Relaxed point defects in InNaP2S6 (R3)

Each is one defect in a periodic cell, named by the atoms that it adds and removes. Nearby atoms may have rearranged, and its site needn't be the most stable one. Unless it was free, the lattice is the bulk crystal's, which may come from another functional.

Na in place of one S atom (In5Na6P10S29, charge -1), loosely relaxed in r2SCAN+rVV10:
50
Lattice="0 -7.2052 -6.5644 9.3598 -5.4039 0 -3.1199 -9.0065 6.5644" pbc="T T T"
In 0.169 -6.95 -6.124
P 3.133 -9.112 -5.455
S 4.263 -10.709 -4.875
S 7.059 -12.825 -4.701
S 1.289 -9.247 -4.74
S 5.148 -16.306 -1.679
S 2.31 -14.4 -1.726
S -1.194 -12.362 -1.721
S 5.024 -12.44 -1.675
S 1.984 -11.026 -1.71
S 8.249 -10.95 -1.736
S 5.412 -8.951 -1.68
S -0.893 -8.912 -1.722
S 1.913 -7.057 -1.656
S 5.051 -5.62 -1.599
S 2.272 -3.69 -1.555
S 8.144 -6.906 -1.528
P -0.05 -7.168 -1.153
P 6.217 -17.953 -1.108
P 3.078 -12.626 -1.125
P 6.23 -7.188 -1.038
Na -0.071 -14.511 -0.466
Na 3.088 -9.046 -0.154
Na 6.174 -14.352 -0.062
Na -0.077 -3.517 -0.072
In 3.157 -16.297 0.018
In -0.097 -10.76 0.007
In 6.182 -10.777 0.046
In 3.172 -5.399 0.247
P 6.336 -18.002 1.144
P 3.051 -12.651 1.105
P -0.032 -7.188 1.074
P 6.134 -7.241 1.196
S 0.947 -16.347 1.572
S 1.065 -12.557 1.601
S -2.099 -10.785 1.615
S 0.909 -8.891 1.631
S 4.338 -17.924 1.651
S 3.944 -14.348 1.716
S 7.387 -12.513 1.662
S 4.041 -10.978 1.669
S 7.07 -8.976 1.725
S 4.154 -7.297 1.707
S 0.955 -5.514 1.663
Na -0.996 -14.355 2.728
S 5.435 -12.442 4.763
S -1.139 -9.409 4.751
S 1.954 -10.755 4.864
P 0.007 -10.872 5.428
Na 3.28 -12.68 6.446

Na in place of one S atom (In5Na6P10S29, charge +2, atomic moments summing to 0.6 μB), loosely relaxed in r2SCAN+rVV10:
50
Lattice="0 -7.2052 -6.5644 9.3598 -5.4039 0 -3.1199 -9.0065 6.5644" pbc="T T T"
In 9.287 -12.658 -6.413
P 3.078 -9.091 -5.501
S 3.998 -10.792 -4.939
S 7.219 -12.81 -4.824
S 1.168 -8.987 -4.837
S 1.921 -7.113 -1.75
S 2.187 -3.618 -1.771
S 5.027 -12.561 -1.671
S -1.295 -12.487 -1.675
S 1.967 -11.16 -1.707
S 8.285 -11.013 -1.744
S -0.872 -9.004 -1.71
S 5.397 -8.97 -1.73
S 5.151 -5.599 -1.691
S 8.189 -7.078 -1.643
S 4.972 -16.464 -1.41
S 2.239 -14.508 -1.347
P -0.015 -7.244 -1.164
P 6.234 -7.224 -1.112
P 6.169 -18.09 -0.999
P 3.12 -12.68 -1.033
Na 3.079 -9.075 -0.232
In 6.299 -10.815 -0.063
In 3.088 -5.467 -0.054
Na -0.103 -14.413 0.013
Na 6.287 -14.421 -0.006
In -0.054 -10.876 -0.007
Na -0.034 -3.649 0.005
Na 6.226 -3.621 0.008
In 3.295 -16.087 0.605
P 6.223 -7.262 1.12
P -0.016 -7.209 1.071
P 6.242 -18.088 1.232
P 3.131 -12.565 1.197
S 0.969 -16.417 1.646
S 4.218 -10.904 1.615
S 0.824 -8.991 1.617
S 4.252 -7.146 1.624
S 7.415 -12.506 1.663
S -2.083 -11.017 1.732
S 7.094 -8.984 1.718
S 1.087 -5.624 1.672
S -2.217 -14.409 1.779
S 1.202 -12.479 1.788
S 4.308 -18.058 1.887
S 4.161 -14.168 1.94
Na 3.019 -9.059 3.247
S -1.191 -9.199 4.849
S 5.339 -12.611 4.948
P -0.194 -10.847 5.394

In in place of one Na atom (In6Na4P10S30, charge -2), relaxed in r2SCAN+rVV10:
50
Lattice="0 -7.2052 -6.5644 9.3598 -5.4039 0 -3.1199 -9.0065 6.5644" pbc="T T T"
In 0.029 -7.214 -6.42
P 2.947 -9.166 -5.343
S 7.234 -12.687 -4.898
S 3.913 -10.913 -4.912
S 0.951 -9.168 -4.915
S 3.864 -7.719 -4.403
S 2.546 -14.039 -2.116
S 5.265 -16.505 -1.722
S -1.057 -12.621 -1.66
S 8.219 -11.032 -1.706
S 2.089 -10.778 -1.69
S -0.936 -8.986 -1.675
S 1.859 -7.12 -1.72
S 8.156 -6.977 -1.712
S 5.119 -5.562 -1.705
S 2.128 -3.646 -1.695
S 5.188 -12.255 -1.649
S 5.438 -8.94 -1.64
P 3.206 -12.43 -1.221
P 6.322 -18.06 -1.104
P -0.073 -7.234 -1.121
P 6.236 -7.16 -1.141
Na -0.126 -3.621 -0.21
Na 3.099 -19.695 -0.053
In 0.443 -14.69 -0.142
Na 6.125 -14.451 -0.104
Na 3.112 -8.88 -0.079
In 0.042 -10.844 -0.038
In 3.05 -5.431 -0.043
In 3.042 -16.136 0.227
In 6.234 -10.754 0.171
P 6.359 -18.106 1.126
P 3.217 -12.442 1.076
P -0.051 -7.216 1.102
P 6.246 -7.162 1.087
S -1.941 -14.383 1.635
S -2 -10.995 1.626
S 4.104 -10.69 1.643
S 0.944 -5.538 1.6
S 7.368 -12.589 1.69
S 1.262 -12.412 1.664
S 0.878 -8.91 1.685
S 7.203 -8.849 1.701
S 4.319 -7.118 1.675
S 4.507 -18.12 1.827
S 4.232 -13.96 1.843
S 1.766 -10.764 4.851
S -1.271 -9.368 4.861
S 5.445 -12.62 4.951
P -0.098 -10.918 5.493

In in place of one Na atom (In6Na4P10S30, charge -4), loosely relaxed in r2SCAN+rVV10:
50
Lattice="0 -7.2052 -6.5644 9.3598 -5.4039 0 -3.1199 -9.0065 6.5644" pbc="T T T"
In 0.333 -7.142 -6.184
P 3.035 -9.321 -5.331
S 4.198 -10.949 -4.871
S 1.135 -9.633 -4.819
S 7.134 -12.853 -4.724
S 3.808 -7.745 -4.431
S 2.375 -14.013 -2.143
S 5.146 -16.362 -1.761
S -1.136 -12.406 -1.666
S 5.073 -12.238 -1.708
S 8.163 -11.037 -1.735
S 1.983 -10.786 -1.672
S -0.923 -8.975 -1.72
S 5.476 -8.979 -1.666
S 1.835 -7.067 -1.741
S 8.144 -6.909 -1.687
S 5.08 -5.644 -1.635
S 2.283 -3.826 -1.595
P 3.095 -12.433 -1.245
P -0.083 -7.224 -1.171
P 6.239 -17.909 -1.107
P 6.272 -7.19 -1.112
Na 6.054 -14.316 -0.293
Na -0.097 -3.564 -0.347
In 0.125 -14.74 -0.157
Na 3.125 -8.891 -0.24
Na 3.344 -19.896 0.012
In 2.864 -16.129 0.1
In -0.052 -10.8 0.059
In 6.197 -10.766 0.133
In 3.117 -5.476 0.172
P 3.148 -12.477 1.04
P -0.063 -7.218 1.048
P 6.302 -17.806 1.147
P 6.211 -7.242 1.129
S -2.196 -10.578 1.502
S 7.355 -12.611 1.643
S 1.197 -12.493 1.637
S 4.025 -10.714 1.577
S 0.949 -8.87 1.622
S 0.843 -5.494 1.559
S 4.396 -17.892 1.749
S 7.197 -8.953 1.673
S 4.238 -7.327 1.674
S 4.204 -13.987 1.761
S -1.9 -13.783 1.947
S -1.023 -9.645 4.596
S 5.504 -12.459 4.877
S 1.974 -11.041 4.929
P 0.053 -11.064 5.473

In in place of one Na atom (In6Na4P10S30, charge +1, atomic moments summing to 0.7 μB), relaxed in r2SCAN+rVV10:
50
Lattice="0 -7.2052 -6.5644 9.3598 -5.4039 0 -3.1199 -9.0065 6.5644" pbc="T T T"
P 3.111 -9.032 -5.455
S 7.269 -12.77 -4.885
S 4.029 -10.728 -4.865
S 1.173 -8.926 -4.879
S 5.187 -16.394 -1.7
S 2.286 -14.363 -1.682
S -1.166 -12.477 -1.678
S 5.056 -12.473 -1.703
S 2.019 -10.985 -1.696
S 8.26 -10.991 -1.702
S -0.865 -8.95 -1.684
S 5.385 -8.969 -1.694
S 1.934 -7.065 -1.697
S 8.168 -7.08 -1.7
S 5.135 -5.597 -1.702
S 2.268 -3.543 -1.692
P 6.232 -18.027 -1.119
P 3.128 -12.58 -1.121
P -0.003 -7.191 -1.123
P 6.22 -7.211 -1.126
Na 3.128 -9 -0.055
Na -0.005 -3.614 -0.055
In 3.189 -16.253 0.034
In 0.017 -14.412 -0.037
Na 6.245 -14.386 -0.032
In 6.255 -10.8 0.028
In 0.019 -10.724 0.032
In 9.296 -5.459 0.03
In 3.124 -5.428 0.034
P 6.257 -18.006 1.112
P 3.139 -12.612 1.113
P -0.001 -7.194 1.112
P 6.234 -7.225 1.111
S 4.324 -17.968 1.701
S 1.056 -16.383 1.682
S -2.204 -14.345 1.689
S 4.019 -14.338 1.699
S 1.176 -12.509 1.699
S 7.418 -12.519 1.694
S -2.059 -10.963 1.68
S 4.16 -10.966 1.687
S 0.913 -8.915 1.702
S 7.15 -8.938 1.694
S 4.296 -7.139 1.695
S 1.047 -5.553 1.681
S 5.396 -12.576 4.88
S 1.949 -10.662 4.862
S -1.095 -9.186 4.88
P 0.017 -10.819 5.44
Na 3.106 -12.628 6.501

In in place of one Na atom (In6Na4P10S30, charge -1, atomic moments summing to 0.7 μB), loosely relaxed in r2SCAN+rVV10:
50
Lattice="0 -7.2052 -6.5644 9.3598 -5.4039 0 -3.1199 -9.0065 6.5644" pbc="T T T"
In 0.014 -7.221 -6.435
P 3.008 -9.168 -5.338
S 7.255 -12.721 -4.88
S 3.943 -10.919 -4.889
S 1.022 -9.114 -4.886
S 3.994 -7.702 -4.467
S 2.528 -14.118 -2.064
S 5.172 -16.467 -1.698
S -1.119 -12.57 -1.659
S 5.171 -12.283 -1.672
S 8.256 -11.012 -1.727
S 2.063 -10.827 -1.703
S -0.912 -8.97 -1.693
S 1.898 -7.121 -1.713
S 8.178 -6.994 -1.699
S 5.138 -5.57 -1.696
S 2.199 -3.619 -1.697
S 5.444 -8.946 -1.637
P 3.195 -12.46 -1.232
P 6.264 -18.038 -1.105
P -0.042 -7.221 -1.133
P 6.251 -7.168 -1.127
Na -0.07 -3.618 -0.177
In 0.343 -14.601 -0.058
Na 6.16 -14.417 -0.113
Na 3.107 -19.75 -0.032
In 0.013 -10.801 -0.027
Na 3.128 -8.943 -0.047
In 3.078 -5.456 -0.022
In 2.978 -16.133 0.104
In 6.277 -10.762 0.115
P 3.186 -12.495 1.049
P 6.287 -18.036 1.121
P -0.041 -7.215 1.096
P 6.253 -7.187 1.104
S -2.041 -10.958 1.644
S 0.976 -5.552 1.611
S -2.073 -14.338 1.672
S 4.089 -14.156 1.717
S 7.381 -12.569 1.686
S 1.246 -12.378 1.68
S 4.172 -10.823 1.666
S 0.879 -8.916 1.684
S 7.205 -8.88 1.704
S 4.321 -7.145 1.682
S 4.387 -17.972 1.75
S 5.423 -12.606 4.932
S 1.832 -10.731 4.888
S -1.196 -9.311 4.9
P -0.063 -10.897 5.516

In in place of one Na atom (In6Na4P10S30, charge -3, atomic moments summing to 0.7 μB), loosely relaxed in r2SCAN+rVV10:
50
Lattice="0 -7.2052 -6.5644 9.3598 -5.4039 0 -3.1199 -9.0065 6.5644" pbc="T T T"
Na 6.43 -10.876 -6.45
P 3.087 -9.323 -5.357
S 4.151 -10.995 -4.856
S 1.163 -9.489 -4.857
S 7.274 -12.862 -4.759
S 3.98 -7.781 -4.483
S 2.349 -14.064 -2.084
S 5.088 -16.321 -1.737
S 5.053 -12.246 -1.721
S 8.18 -11.033 -1.731
S 1.953 -10.804 -1.712
S -0.919 -8.965 -1.722
S 1.867 -7.09 -1.747
S 8.213 -6.937 -1.692
S -1.213 -12.436 -1.604
S 5.504 -8.974 -1.647
S 5.158 -5.632 -1.635
S 2.357 -3.813 -1.64
P 3.075 -12.434 -1.259
P -0.063 -7.22 -1.174
P 6.156 -17.897 -1.066
P 6.332 -7.193 -1.108
Na 6.078 -14.288 -0.269
Na -0.031 -3.591 -0.331
Na 3.15 -8.949 -0.203
In 2.816 -16.112 -0.012
In 0.013 -14.773 -0.022
In -0.079 -10.779 0.045
In 6.221 -10.77 0.121
In 3.157 -5.516 0.112
In -2.755 -16.119 0.248
P 3.089 -12.497 1.009
P -0.039 -7.211 1.051
P 6.286 -7.244 1.131
P 6.178 -17.755 1.184
S -2.209 -10.583 1.532
S 4.038 -14.134 1.637
S 1.15 -12.456 1.647
S 4.06 -10.81 1.617
S 0.955 -8.875 1.613
S 0.914 -5.512 1.559
S 4.231 -17.704 1.707
S 7.383 -12.588 1.659
S 7.229 -8.972 1.685
S 4.311 -7.31 1.673
S -2.209 -13.823 2.053
S -0.919 -9.621 4.558
S 5.398 -12.438 4.91
S 2.058 -11.001 4.965
P 0.105 -11.055 5.456

In in place of one P atom (In6Na5P9S30, charge +2), relaxed in r2SCAN+rVV10:
50
Lattice="0 -7.2052 -6.5644 9.3598 -5.4039 0 -3.1199 -9.0065 6.5644" pbc="T T T"
In 9.279 -12.565 -6.552
P 3.146 -8.891 -5.319
S 7.205 -12.761 -4.949
S 4.098 -10.583 -4.668
S 1.172 -8.838 -4.736
In 0.266 -7.069 -2.437
S 2.139 -11.032 -1.771
S 8.247 -10.624 -1.8
S 7.888 -6.858 -1.831
S 4.657 -5.868 -1.809
S 5.185 -16.454 -1.707
S 2.294 -14.388 -1.721
S -1.214 -12.701 -1.745
S 5.156 -12.59 -1.749
S -0.76 -9.114 -1.669
S 5.294 -9.089 -1.747
S 2.805 -6.835 -1.431
S 2.268 -3.61 -1.4
P 3.211 -12.656 -1.182
P 6.071 -7.352 -1.167
P 6.219 -18.087 -1.116
In 0.018 -10.991 -0.233
Na 6.348 -14.49 -0.1
In 6.342 -10.869 -0.139
Na -0.141 -3.378 -0.135
In 3.191 -16.198 0.002
Na 0.062 -14.449 -0.011
Na 3.158 -9.114 0.07
In 2.971 -5.245 0.618
P 3.196 -12.607 1.048
P 6.247 -18.015 1.132
P 6.169 -7.239 1.088
S 1.241 -12.416 1.613
S -1.955 -11.032 1.64
S 4.325 -11.027 1.629
S 7.089 -8.936 1.647
S 4.316 -17.912 1.704
S 1.107 -16.285 1.749
S -2.213 -14.395 1.702
S 4.037 -14.346 1.665
P -0.064 -7.199 1.669
S 7.348 -12.617 1.766
S 0.977 -8.814 1.824
S 4.273 -7.152 1.817
S 0.723 -5.381 1.851
S 5.284 -12.601 4.894
S 1.872 -10.655 4.917
S -1.178 -9.251 4.953
P -0.033 -10.811 5.576
Na 3.022 -12.588 6.516

In in place of one P atom (In6Na5P9S30, charge +4), loosely relaxed in r2SCAN+rVV10:
50
Lattice="0 -7.2052 -6.5644 9.3598 -5.4039 0 -3.1199 -9.0065 6.5644" pbc="T T T"
P 3.13 -8.975 -5.436
S 7.296 -12.718 -5.017
S 1.138 -8.966 -4.908
S 4.098 -10.647 -4.778
In 0.065 -7.266 -2.729
S 4.953 -5.904 -2.01
S -1.337 -12.116 -1.912
S 5.744 -9.142 -1.932
S 8.177 -6.812 -1.872
S 4.901 -16.387 -1.748
S 2.293 -14.364 -1.661
S 7.447 -10.324 -1.693
S -1.071 -10.05 -1.661
S 3.079 -6.799 -1.705
S 2.331 -3.617 -1.597
S 5.042 -12.409 -1.533
S 1.938 -11.044 -1.533
P 6.066 -17.904 -1.186
P 6.357 -7.252 -1.231
P 3.097 -12.625 -1.017
Na -0.086 -3.461 -0.288
Na 6.164 -14.544 -0.168
Na -0.012 -14.31 -0.218
Na 3.354 -9.084 -0.197
In -3.05 -16.147 -0.039
In 3.051 -16.191 0.118
In 3.071 -5.263 0.342
In 6.164 -10.995 0.412
In 0.138 -10.835 0.43
P 6.257 -7.204 1.039
P 6.195 -17.984 1.068
P 3.109 -12.668 1.214
P 0.036 -7.216 1.55
S 4.267 -18.001 1.648
S -2.168 -14.305 1.594
S 0.955 -16.286 1.668
S -2.13 -10.974 1.747
S 7.165 -8.892 1.677
S 1.204 -8.781 1.747
S 4.345 -7.122 1.677
S 0.796 -5.406 1.677
S 4.077 -14.354 1.755
S 7.459 -12.841 1.789
S 1.167 -12.667 1.848
S 4.057 -10.956 1.832
S 5.529 -12.53 4.739
S -1.107 -9.22 4.837
S 1.912 -10.604 4.867
P -0.002 -10.814 5.455
Na 3.099 -12.617 6.288

In in place of one P atom (In6Na5P9S30, charge -2), relaxed in r2SCAN+rVV10:
50
Lattice="0 -7.2052 -6.5644 9.3598 -5.4039 0 -3.1199 -9.0065 6.5644" pbc="T T T"
Na 6.231 -10.781 -6.38
P 3.127 -9.017 -5.461
S 3.942 -10.769 -4.896
S 1.181 -8.889 -4.889
S 7.346 -12.799 -4.826
S 8.079 -10.612 -1.884
S -1.077 -9.342 -1.874
S 2.373 -7.087 -1.906
S 5.049 -12.532 -1.761
S 2.045 -11.018 -1.755
S 5.162 -16.431 -1.688
S 2.207 -14.377 -1.693
S 5.3 -8.808 -1.672
S 8.222 -7.093 -1.655
S 2.226 -3.499 -1.717
S -1.217 -12.687 -1.646
In -0.001 -7.213 -1.611
S 5.336 -5.426 -1.611
P 3.122 -12.625 -1.179
P 6.214 -18.068 -1.096
P 6.264 -7.145 -1.091
In 6.341 -10.804 -0.127
In -0.033 -10.724 -0.106
In 3.072 -5.506 -0.128
In 3.129 -16.205 -0.032
Na 6.295 -14.387 -0.031
Na 3.062 -8.972 -0.013
In 9.345 -5.409 -0.005
Na 0.005 -3.676 0.02
Na 0.002 -14.418 0.102
P 3.131 -12.584 1.047
P 0.003 -7.219 0.958
P 6.214 -18.005 1.133
P 6.263 -7.214 1.134
S 4.01 -14.319 1.639
S 1.195 -12.457 1.629
S 7.418 -12.438 1.65
S 4.217 -10.964 1.58
S 4.277 -17.84 1.716
S 1.096 -16.402 1.667
S -2.283 -14.348 1.715
S -2.055 -10.999 1.679
S 0.812 -8.987 1.679
S 7.104 -8.962 1.679
S 4.325 -7.073 1.688
S 1.141 -5.634 1.664
S 5.25 -12.568 4.943
S 1.942 -10.724 4.885
S -1.044 -9.13 4.905
P -0.009 -10.796 5.439

In in place of one P atom (In6Na5P9S30, charge +3, atomic moments summing to 0.6 μB), relaxed in r2SCAN+rVV10:
50
Lattice="0 -7.2052 -6.5644 9.3598 -5.4039 0 -3.1199 -9.0065 6.5644" pbc="T T T"
P 3.095 -8.884 -5.28
S 7.229 -12.758 -5.004
S 1.101 -8.746 -4.665
S 4.009 -10.574 -4.603
In 0.913 -6.603 -3.018
S 8.209 -11.246 -1.996
S 7.985 -6.972 -1.875
S 4.817 -5.923 -1.874
S 2.346 -14.349 -1.751
S 5.034 -16.401 -1.705
S 5.444 -9.236 -1.652
S 5.039 -12.391 -1.634
S -1.209 -12.213 -1.645
S 1.936 -10.988 -1.512
S 2.981 -6.872 -1.517
S 2.307 -3.66 -1.4
P 6.161 -7.436 -1.189
P 6.214 -17.934 -1.123
P 3.097 -12.606 -1.054
S -0.105 -8.232 -0.926
Na 0.024 -14.392 -0.425
Na 6.426 -14.44 -0.375
Na -0.269 -3.742 -0.435
In 3.114 -16.165 0.064
Na 3.065 -9.083 0.145
In 6.096 -10.93 0.297
In 0.076 -10.975 0.38
In 2.94 -5.261 0.626
P -0.106 -7.509 1.04
P 6.171 -17.914 1.12
P 6.219 -7.248 1.051
P 3.117 -12.709 1.178
S -2.054 -14.257 1.407
S 0.663 -5.662 1.53
S 4.267 -18.012 1.725
S 0.985 -16.211 1.708
S 4.134 -14.388 1.663
S 7.327 -12.725 1.684
S 7.176 -8.925 1.666
S 1.18 -12.79 1.799
S -2.164 -10.902 1.768
S 4.323 -7.144 1.783
S 4.045 -11.031 1.856
S 0.869 -9.014 1.992
S 5.386 -12.506 4.862
S -1.235 -9.315 4.906
S 1.838 -10.639 4.989
P -0.075 -10.828 5.603
In 6.099 -14.418 6.455
Na 3.002 -12.62 6.461

In in place of one P atom (In6Na5P9S30, charge +1, atomic moments summing to 0.6 μB), relaxed in r2SCAN+rVV10:
50
Lattice="0 -7.2052 -6.5644 9.3598 -5.4039 0 -3.1199 -9.0065 6.5644" pbc="T T T"
In 9.334 -12.55 -6.472
P 3.14 -8.894 -5.371
S 7.205 -12.742 -4.937
S 1.197 -8.858 -4.767
S 4.122 -10.569 -4.713
S -0.75 -9.303 -1.873
S 8.158 -10.517 -1.804
S 7.911 -6.86 -1.788
S 4.697 -5.856 -1.801
S 5.139 -16.482 -1.743
S 2.303 -14.386 -1.714
S -1.199 -12.616 -1.733
S 5.124 -12.52 -1.741
S 2.096 -11.025 -1.7
S 5.297 -9.076 -1.713
In 0.037 -7.092 -1.724
S 2.829 -6.814 -1.412
S 2.285 -3.602 -1.448
P 3.19 -12.644 -1.154
P 6.234 -18.078 -1.14
P 6.088 -7.341 -1.139
Na 6.339 -14.5 -0.242
Na 0.033 -14.422 -0.075
In 3.173 -16.206 0.007
In 0.024 -10.88 -0.045
In 6.325 -10.861 -0.04
Na -0.077 -3.408 -0.045
Na 3.184 -9.096 0.099
In 2.949 -5.235 0.63
P 6.244 -18.014 1.098
P 3.192 -12.638 1.076
P 6.178 -7.223 1.112
P 0.021 -7.219 1.174
S 4.091 -14.362 1.647
S 7.405 -12.641 1.58
S -2.041 -10.977 1.64
S 4.299 -17.938 1.658
S 1.083 -16.27 1.702
S -2.195 -14.329 1.712
S 1.241 -12.519 1.653
S 4.279 -11.034 1.674
S 0.947 -8.919 1.72
S 7.103 -8.92 1.678
S 4.292 -7.135 1.847
S 0.803 -5.474 1.908
S 5.338 -12.626 4.898
S 1.881 -10.642 4.885
S -1.183 -9.241 4.923
P -0.03 -10.8 5.53
Na 3.025 -12.621 6.446

In in place of one P atom (In6Na5P9S30, charge -1, atomic moments summing to 0.6 μB), relaxed in r2SCAN+rVV10:
50
Lattice="0 -7.2052 -6.5644 9.3598 -5.4039 0 -3.1199 -9.0065 6.5644" pbc="T T T"
Na 6.236 -10.77 -6.393
P 3.119 -9.018 -5.458
S 3.933 -10.78 -4.897
S 1.175 -8.884 -4.88
S 7.343 -12.795 -4.829
S 5.057 -12.52 -1.753
S 8.099 -10.608 -1.82
S -1.094 -9.324 -1.821
S 2.367 -7.108 -1.84
S 5.15 -16.441 -1.698
S 2.212 -14.37 -1.703
S -1.225 -12.701 -1.683
S 2.047 -11.008 -1.749
S 5.307 -8.794 -1.708
In -0.001 -7.214 -1.674
S 8.234 -7.084 -1.672
S 2.217 -3.508 -1.711
S 5.355 -5.419 -1.646
P 3.124 -12.624 -1.18
P 6.205 -18.075 -1.107
P 6.281 -7.136 -1.11
In 3.155 -5.465 -0.154
In -0.055 -10.815 -0.137
In 6.278 -10.745 -0.146
In 3.122 -16.216 -0.031
Na 6.248 -14.42 -0.032
Na 3.095 -8.988 -0.012
Na -0.003 -3.631 0.018
Na 0.005 -14.427 0.095
P 3.135 -12.588 1.049
P 6.221 -18.009 1.127
P 6.261 -7.202 1.122
P 0 -7.221 1.153
S 3.997 -14.327 1.645
S 1.195 -12.442 1.628
S 4.234 -10.973 1.596
S 4.29 -17.84 1.722
S 1.095 -16.41 1.674
S -2.276 -14.351 1.713
S 7.406 -12.482 1.65
S -2.038 -11 1.665
S 0.853 -8.98 1.671
S 7.094 -8.957 1.675
S 4.318 -7.063 1.668
S 1.106 -5.605 1.661
S 5.254 -12.577 4.928
S 1.937 -10.726 4.878
S -1.044 -9.138 4.895
P -0.011 -10.799 5.438
In 6.228 -14.41 6.554

In in place of one S atom (In6Na5P10S29, charge +1), loosely relaxed in r2SCAN+rVV10:
50
Lattice="0 -7.2052 -6.5644 9.3598 -5.4039 0 -3.1199 -9.0065 6.5644" pbc="T T T"
P 3.087 -8.907 -5.505
S 7.341 -12.739 -5.027
S 1.132 -8.636 -4.943
S 3.923 -10.625 -4.832
In 2.049 -5.534 -3.837
S 5.185 -16.418 -1.781
S 2.357 -14.351 -1.754
S 8.046 -7.248 -1.814
S -1.195 -12.488 -1.708
S 5.095 -12.462 -1.668
S 8.348 -10.97 -1.691
S -0.882 -8.95 -1.672
S 5.065 -5.589 -1.678
S 2.039 -10.969 -1.618
S 5.226 -8.985 -1.632
S 1.964 -7.178 -1.491
S 2.154 -3.544 -1.549
P 6.229 -18.019 -1.102
P 3.146 -12.591 -1.107
P -0.04 -7.223 -1.055
P 6.12 -7.246 -1.139
Na 0.08 -14.433 -0.309
In 3.228 -16.209 -0.086
Na 6.235 -14.437 0.007
In -0.062 -10.832 0.046
In 6.212 -10.81 0.025
Na -0.046 -3.593 0.114
Na 3.104 -9.051 0.2
In 3.109 -5.389 0.166
P 6.218 -18.149 1.109
P 3.148 -12.653 1.127
P 6.232 -7.188 1.094
P -0.042 -7.216 1.17
S 4.232 -17.906 1.565
S 1.1 -16.311 1.581
S 1.169 -12.562 1.647
S 4.01 -14.381 1.703
S 7.367 -12.484 1.706
S -2.09 -11.029 1.665
S 7.092 -8.917 1.696
S 1.019 -5.574 1.75
S 4.179 -11.023 1.75
S 0.822 -8.947 1.757
S 4.328 -7.045 1.779
S -1.132 -9.196 4.729
S 5.333 -12.566 4.844
S 1.882 -10.692 4.785
P -0.03 -10.768 5.389
In 6.103 -14.573 6.228
Na 3.047 -12.571 6.499

In in place of one S atom (In6Na5P10S29, charge +3), loosely relaxed in r2SCAN+rVV10:
50
Lattice="0 -7.2052 -6.5644 9.3598 -5.4039 0 -3.1199 -9.0065 6.5644" pbc="T T T"
In 9.311 -12.661 -6.471
Na 6.304 -10.872 -6.511
P 3.181 -9.026 -5.598
S 4.073 -10.715 -4.969
S 1.26 -8.962 -4.969
S 7.292 -12.83 -4.815
S 8.369 -10.985 -1.751
S 2.342 -3.59 -1.831
S -1.391 -12.38 -1.743
S -0.815 -8.954 -1.704
S 5.402 -8.948 -1.719
S 1.992 -7.075 -1.702
S 8.201 -7.076 -1.67
S 5.163 -5.581 -1.667
S 5.021 -12.417 -1.561
S 1.935 -11.095 -1.586
S 4.735 -16.568 -1.549
S 2.312 -14.447 -1.37
P 6.086 -18.089 -1.073
P 0.059 -7.209 -1.129
P 6.258 -7.206 -1.109
P 3.103 -12.617 -0.947
Na -0.139 -14.389 -0.185
Na 6.253 -14.41 -0.145
In 6.431 -10.721 -0.083
Na 3.15 -9.031 -0.145
Na 0.066 -3.616 -0.077
In -0.135 -10.833 -0.016
In 3.168 -5.483 0.041
In 3.305 -16.072 0.599
P 6.245 -7.25 1.13
P 0 -7.143 1.12
P 6.226 -18.074 1.169
P 3.118 -12.582 1.295
S 0.989 -16.326 1.583
S 0.907 -8.964 1.599
S -2.179 -14.37 1.687
S 7.418 -12.52 1.662
S -2.13 -10.966 1.661
S 7.153 -8.983 1.694
S 4.3 -7.171 1.713
S 1.094 -5.566 1.724
S 4.321 -18.043 1.879
S 1.175 -12.491 1.933
S 4.061 -10.868 1.883
S 4.202 -14.172 1.957
In 2.096 -10.353 3.588
S -1.176 -9.207 4.731
S 5.339 -12.655 4.898
P -0.076 -10.795 5.25

In in place of one S atom (In6Na5P10S29, charge -1), loosely relaxed in r2SCAN+rVV10:
50
Lattice="0 -7.2052 -6.5644 9.3598 -5.4039 0 -3.1199 -9.0065 6.5644" pbc="T T T"
P 3.159 -9.094 -5.458
S 4.256 -10.713 -4.878
S 1.306 -9.176 -4.751
S 7.094 -12.811 -4.734
In 1.792 -5.557 -3.998
S 2.299 -14.365 -1.751
S 5.149 -16.28 -1.742
S -1.202 -12.386 -1.722
S 5.034 -12.431 -1.679
S 1.985 -10.998 -1.689
S 8.301 -10.969 -1.727
S 5.398 -8.959 -1.665
S -0.889 -8.932 -1.693
S 1.939 -7.128 -1.554
S 8.135 -6.943 -1.571
S 5.042 -5.628 -1.609
S 2.276 -3.678 -1.554
P 6.188 -17.941 -1.164
P 3.084 -12.603 -1.129
P -0.039 -7.202 -1.105
P 6.22 -7.191 -1.044
Na -0.052 -14.507 -0.424
In 3.16 -16.273 -0.055
Na 6.179 -14.356 -0.061
Na 3.104 -9.076 -0.061
In -0.101 -10.801 0.04
In 6.198 -10.777 0.045
Na -0.05 -3.511 -0.046
In -3.006 -15.954 0.264
In 3.17 -5.395 0.254
P 6.265 -18.01 1.093
P 3.072 -12.645 1.099
P -0.04 -7.193 1.115
P 6.155 -7.232 1.191
S 4.278 -17.899 1.595
S 1.027 -16.359 1.569
S 1.09 -12.588 1.609
S -2.133 -10.82 1.605
S 3.965 -14.347 1.69
S 7.372 -12.508 1.678
S 4.074 -10.979 1.67
S 7.092 -8.967 1.72
S 0.881 -8.904 1.678
S 4.184 -7.272 1.733
S 0.953 -5.519 1.693
S 5.391 -12.415 4.679
S -1.114 -9.39 4.737
S 1.953 -10.762 4.829
P 0.016 -10.868 5.427
Na 3.266 -12.67 6.419
